Relaxed point defects in Co3Ga2 (P4/mmm)

Each is one defect in a periodic cell, named by the atoms that it adds and removes. Nearby atoms may have rearranged, and its site needn't be the most stable one. Unless it was free, the lattice is the bulk crystal's, which may come from another functional.

One Co vacancy (Co59Ga40, net moment 49.2 μB), relaxed in r2SCAN:
99
Lattice="-2.8643 8.593 0 -8.593 -2.8643 0 2.8643 0 14.1344" pbc="T T T"
Co -8.595 -0.021 0.017
Co -5.738 -0.006 0.007
Co -2.844 -0.002 0.014
Co -8.599 2.875 0.009
Co -5.729 2.864 0.002
Co -2.859 2.854 0.007
Co -8.614 5.731 0.017
Co -5.719 5.735 0.007
Co -2.863 5.749 0.017
Ga -4.297 -1.432 1.408
Ga -7.167 1.439 1.412
Ga -4.303 1.426 1.412
Ga -7.154 4.303 1.413
Ga -4.29 4.29 1.412
Ga -1.432 4.296 1.408
Ga -7.212 -1.481 1.457
Ga -1.383 1.382 1.457
Ga -10.075 4.347 1.457
Ga -4.246 7.21 1.457
Co -8.593 0.044 2.828
Co -5.761 -0.021 2.824
Co -2.907 0 2.826
Co -2.843 2.832 2.825
Co -8.614 2.896 2.824
Co -5.729 2.864 2.824
Co -8.55 5.728 2.829
Co -5.697 5.75 2.824
Co -2.865 5.685 2.828
Ga -7.211 -1.48 4.199
Ga -7.168 1.44 4.247
Ga -4.305 1.424 4.246
Ga -1.383 1.381 4.198
Ga -10.074 4.347 4.198
Ga -7.152 4.304 4.247
Ga -4.29 4.288 4.247
Ga -4.246 7.209 4.198
Ga -4.296 -1.432 4.253
Ga -1.432 4.297 4.254
Co -5.744 -0.009 5.716
Co -2.834 -0.003 5.707
Co -2.855 2.848 5.716
Co -0.003 2.835 5.707
Co -8.602 2.88 5.716
Co -5.728 2.864 5.722
Co -8.623 5.731 5.707
Co -5.713 5.738 5.716
Co -2.862 5.758 5.707
Co 0 0 5.798
Co -4.296 -1.432 7.048
Co -1.433 4.297 7.047
Co -7.158 -1.427 7.074
Co -7.17 1.428 7.052
Co -4.292 1.423 7.051
Co -1.437 1.435 7.074
Co -7.165 4.305 7.052
Co -4.288 4.3 7.051
Co -4.299 7.156 7.074
Co -1.428 7.158 7.074
Co -5.722 0.007 8.408
Co -2.867 -0.002 8.409
Co -0.001 0 8.434
Co -8.587 2.857 8.408
Co -5.728 2.864 8.393
Co -2.87 2.87 8.409
Co -0.005 2.868 8.409
Co -8.59 5.732 8.407
Co -5.733 5.722 8.408
Co -2.861 5.725 8.409
Ga -4.295 -1.429 9.885
Ga -7.158 1.434 9.887
Ga -4.296 1.437 9.888
Ga -1.437 1.436 9.893
Ga 1.431 1.438 9.888
Ga -7.156 4.291 9.884
Ga -4.298 4.293 9.888
Ga -1.434 4.295 9.889
Ga -4.298 7.157 9.891
Ga -1.43 7.156 9.888
Co -5.73 0.005 11.311
Co -2.866 0.001 11.312
Co -0.003 -0.001 11.309
Co -5.728 2.864 11.316
Co -2.865 2.864 11.322
Co -0.001 2.868 11.312
Co -8.59 5.729 11.285
Co -5.725 5.729 11.311
Co -2.865 5.726 11.312
Co 0.003 5.726 11.311
Ga -4.296 -1.43 12.72
Ga -7.161 1.432 12.736
Ga -4.304 1.429 12.733
Ga -1.43 1.425 12.732
Ga 1.431 1.433 12.719
Ga -7.159 4.296 12.721
Ga -4.299 4.304 12.733
Ga -1.425 4.3 12.733
Ga -4.297 7.161 12.734
Ga -1.433 7.159 12.719
Co -8.594 5.729 14.084

One Ga vacancy (Co60Ga39, net moment 53 μB), relaxed in r2SCAN:
99
Lattice="-2.8643 8.593 0 -8.593 -2.8643 0 2.8643 0 14.1344" pbc="T T T"
Co -8.592 -0.03 0.016
Co -5.742 -0.01 0.01
Co -2.848 -0.006 0.011
Co -8.6 2.872 0.005
Co -5.731 2.862 0.007
Co -2.864 2.852 0.012
Co -8.622 5.732 0.017
Co -5.719 5.73 0.01
Co -2.867 5.744 0.022
Ga -4.297 -1.436 1.407
Ga -7.176 1.44 1.413
Ga -4.305 1.418 1.417
Ga -1.391 1.38 1.448
Ga -10.071 4.339 1.448
Ga -7.161 4.303 1.418
Ga -4.291 4.286 1.419
Ga -1.427 4.295 1.412
Ga -7.232 -1.503 1.512
Ga -4.251 7.208 1.46
Co -5.771 -0.03 2.821
Co -2.901 -0.004 2.836
Co -2.827 2.827 2.832
Co -8.625 2.907 2.834
Co -5.726 2.86 2.828
Co -5.704 5.745 2.827
Co -2.866 5.692 2.831
Co -8.59 0.039 2.858
Co -8.556 5.732 2.86
Ga -1.335 1.359 4.196
Ga -10.095 4.394 4.199
Ga -4.261 7.196 4.208
Co -7.211 -1.479 4.255
Ga -4.32 -1.433 4.262
Ga -7.17 1.42 4.256
Ga -4.297 1.424 4.251
Ga -7.15 4.293 4.258
Ga -4.29 4.285 4.252
Ga -1.437 4.308 4.266
Co -5.766 -0.03 5.719
Co -2.839 -0.005 5.706
Co -2.853 2.841 5.717
Co 0.004 2.827 5.726
Co -8.608 2.885 5.721
Co -5.733 2.857 5.725
Co -8.632 5.738 5.729
Co -5.714 5.736 5.723
Co -2.864 5.757 5.712
Co 0.009 0.01 5.797
Co -4.303 1.41 7.045
Co -1.432 4.292 7.049
Co -7.16 -1.428 7.093
Co -4.296 -1.438 7.057
Co -7.177 1.431 7.059
Co -1.441 1.435 7.077
Co -7.169 4.306 7.055
Co -4.288 4.294 7.053
Co -4.3 7.158 7.075
Co -1.432 7.153 7.078
Co -5.725 0.006 8.417
Co -2.869 -0.003 8.412
Co -0.008 -0.003 8.436
Co -8.593 2.857 8.415
Co -5.728 2.859 8.396
Co -2.872 2.863 8.41
Co -0.008 2.865 8.423
Co -8.596 5.726 8.419
Co -5.733 5.719 8.411
Co -2.866 5.723 8.413
Ga -4.296 -1.435 9.888
Ga -7.162 1.434 9.891
Ga -4.3 1.437 9.889
Ga -1.441 1.433 9.898
Ga 1.428 1.434 9.894
Ga -7.157 4.287 9.885
Ga -4.3 4.29 9.889
Ga -1.439 4.292 9.892
Ga -4.302 7.151 9.893
Ga -1.435 7.151 9.893
Co -5.732 0.003 11.303
Co -2.871 -0.005 11.311
Co -0.007 -0.006 11.312
Co -5.731 2.862 11.318
Co -2.871 2.862 11.327
Co -0.004 2.864 11.316
Co -8.592 5.725 11.289
Co -5.728 5.723 11.309
Co -2.868 5.722 11.315
Co 0 5.721 11.315
Ga -4.299 -1.434 12.728
Ga -7.161 1.426 12.739
Ga -4.306 1.424 12.736
Ga -1.436 1.421 12.736
Ga 1.43 1.431 12.72
Ga -7.162 4.294 12.723
Ga -4.303 4.304 12.737
Ga -1.429 4.295 12.735
Ga -4.303 7.155 12.736
Ga -1.435 7.155 12.723
Co -8.597 5.725 14.09
